Relaxed point defects in Ca2AuSi3 (Fmmm)

Each is one defect in a periodic cell, named by the atoms that it adds and removes. Nearby atoms may have rearranged, and its site needn't be the most stable one. Unless it was free, the lattice is the bulk crystal's, which may come from another functional.

One Ca vacancy (Au10Ca19Si30), relaxed in r2SCAN:
59
Lattice="-8.216 -7.1191 4.3548 8.216 -7.1191 -4.3548 12.3241 28.4763 4.3548" pbc="T T T"
Ca 4.125 -7.119 -2.171
Ca 6.172 -3.583 -2.173
Ca 8.217 0 -2.182
Si 2.089 -8.285 0.006
Si 2.089 -5.953 0.006
Si 4.117 -4.801 0.023
Au 4.097 -2.376 -0.006
Si 2.008 -1.157 0.002
Si 6.19 -1.16 -0.001
Si 2.008 1.157 0.002
Si 6.19 1.16 -0.001
Si 8.213 2.316 -0.018
Au 4.097 2.376 -0.006
Au 8.213 4.736 0.032
Si 6.135 5.965 -0.008
Si 10.294 5.966 0.009
Si 10.294 8.273 0.009
Si 12.313 9.429 0.012
Au 12.324 11.853 -0.007
Si 14.412 13.075 0.001
Si 16.433 16.566 -0.007
Ca -2.044 -3.537 2.182
Ca 2.033 -3.526 2.183
Ca 4.084 0 2.181
Ca 2.033 3.526 2.183
Ca 6.161 3.556 2.173
Ca 4.105 7.119 2.176
Ca 8.212 7.119 2.163
Ca 6.161 10.682 2.173
Ca 10.27 10.681 2.169
Ca 8.217 14.238 2.169
Ca 12.327 14.238 2.175
Ca 10.27 17.796 2.169
Ca 14.386 17.8 2.177
Si -2.081 1.154 4.346
Si -0.003 4.803 4.337
Si 2.021 5.959 4.341
Si 2.021 8.279 4.341
Au 4.108 9.504 4.347
Au 8.229 11.871 4.344
Au 8.229 16.605 4.344
Si 8.217 19.029 4.348
Si -4.099 -2.318 4.378
Au -0.003 2.383 4.387
Si 6.196 8.282 4.356
Si 4.097 11.928 4.367
Si 6.13 13.073 4.353
Si 10.319 13.083 4.367
Si 6.13 15.403 4.353
Si 10.319 15.394 4.367
Si 12.324 16.552 4.353
Au 12.321 18.971 4.351
Si 10.232 20.196 4.353
Si 10.232 22.518 4.353
Au 12.321 23.743 4.351
Si 12.324 26.162 4.353
Ca 4.12 14.238 6.539
Ca 6.17 17.795 6.532
Ca 8.205 21.357 6.527
